Relaxed crystal structures

AgPSe (Pnma), relaxed in r2SCAN:
{"group": "Pnma", "cell": {"a": 12.416, "b": 3.653, "c": 6.034}, "sites": [["Ag", "4c", 0.1395, 0.25, 0.0974], ["P", "4c", 0.003, 0.25, 0.38], ["Se", "4c", 0.3391, 0.25, 0.274]]}

NiPSe (P213), relaxed in r2SCAN:
{"group": "P2_13", "cell": {"a": 5.698}, "sites": [["Ni", "4a", 0.9855, 0.9855, 0.9855], ["P", "4a", 0.3837, 0.3837, 0.3837], ["Se", "4a", 0.6182, 0.6182, 0.6182]]}

CoTeSe (P213), relaxed in r2SCAN:
{"group": "P2_13", "cell": {"a": 6.14}, "sites": [["Co", "4a", 0.9923, 0.9923, 0.9923], ["Se", "4a", 0.3781, 0.3781, 0.3781], ["Te", "4a", 0.6263, 0.6263, 0.6263]]}

CrSeS (Imma), relaxed in r2SCAN:
{"group": "Imma", "cell": {"a": 7.186, "b": 6.797, "c": 9.7}, "sites": [["Cr", "4a", 0, 0, 0], ["Cr", "4d", 0.25, 0.25, 0.75], ["S", "8i", 0.228, 0.25, 0.9925], ["Se", "8h", 0, 1.0043, 0.2576]]}

VSeS (Imma), relaxed in r2SCAN:
{"group": "Imma", "cell": {"a": 7.3, "b": 6.78, "c": 9.407}, "sites": [["V", "4a", 0, 0, 0], ["V", "4d", 0.25, 0.25, 0.75], ["S", "8i", 0.2296, 0.25, 0.9992], ["Se", "8h", 0, 0.0049, 0.2653]]}

VSeS (Imma), relaxed in PBEsol:
{"group": "Imma", "cell": {"a": 6.762, "b": 6.625, "c": 9.307}, "sites": [["V", "4a", 0, 0, 0], ["V", "4d", 0.25, 0.25, 0.75], ["S", "8i", 0.2451, 0.25, 1.0004], ["Se", "8h", 0, 0.0176, 0.2641]]}

NiSeS (Imma), relaxed in r2SCAN:
{"group": "Imma", "cell": {"a": 7.082, "b": 6.591, "c": 9.568}, "sites": [["Ni", "4a", 0, 0, 0], ["Ni", "4d", 0.25, 0.25, 0.75], ["S", "8i", 0.215, 0.25, 0.9826], ["Se", "8h", 0, 0.9924, 0.2491]]}

TiSeS (Imma), relaxed in r2SCAN:
{"group": "Imma", "cell": {"a": 7.238, "b": 7.032, "c": 9.957}, "sites": [["Ti", "4a", 0, 0, 0], ["Ti", "4d", 0.25, 0.25, 0.75], ["S", "8i", 0.2326, 0.25, 0.9934], ["Se", "8h", 0, 0.0062, 0.2567]]}

VSeS (F-43m), relaxed in r2SCAN:
{"group": "F-43m", "cell": {"a": 9.799}, "sites": [["V", "16e", 0.611, 0.611, 0.611], ["S", "16e", 0.3748, 0.3748, 0.3748], ["Se", "16e", 0.8709, 0.8709, 0.8709]]}

VSeS (R3m), relaxed in r2SCAN:
{"group": "R3m", "cell": {"a": 6.841, "c": 17.419}, "sites": [["V", "3a", 0, 0, 0], ["V", "9b", 0.1528, 0.8472, 0.859], ["Se", "3a", 0, 0, 0.2708], ["Se", "9b", 0.1582, 0.8418, 0.1028], ["S", "3a", 0, 0, 0.7744], ["S", "9b", 0.1639, 0.8361, 0.602]]}

NiPSe (Pbcn), relaxed in r2SCAN:
{"group": "Pbcn", "cell": {"a": 13.582, "b": 5.573, "c": 5.63}, "sites": [["Ni", "8d", 0.1084, 0.2411, 0.1421], ["P", "8d", 0.0803, 0.1148, 0.7827], ["Se", "8d", 0.1513, 0.376, 0.5158]]}

NiPSe (Pbca), relaxed in r2SCAN:
{"group": "Pbca", "cell": {"a": 5.665, "b": 5.733, "c": 11.561}, "sites": [["Ni", "8c", 0.9862, 0.181, 0.3619], ["P", "8c", 0.1171, 0.0566, 0.1849], ["Se", "8c", 0.3782, 0.2956, 0.4275]]}
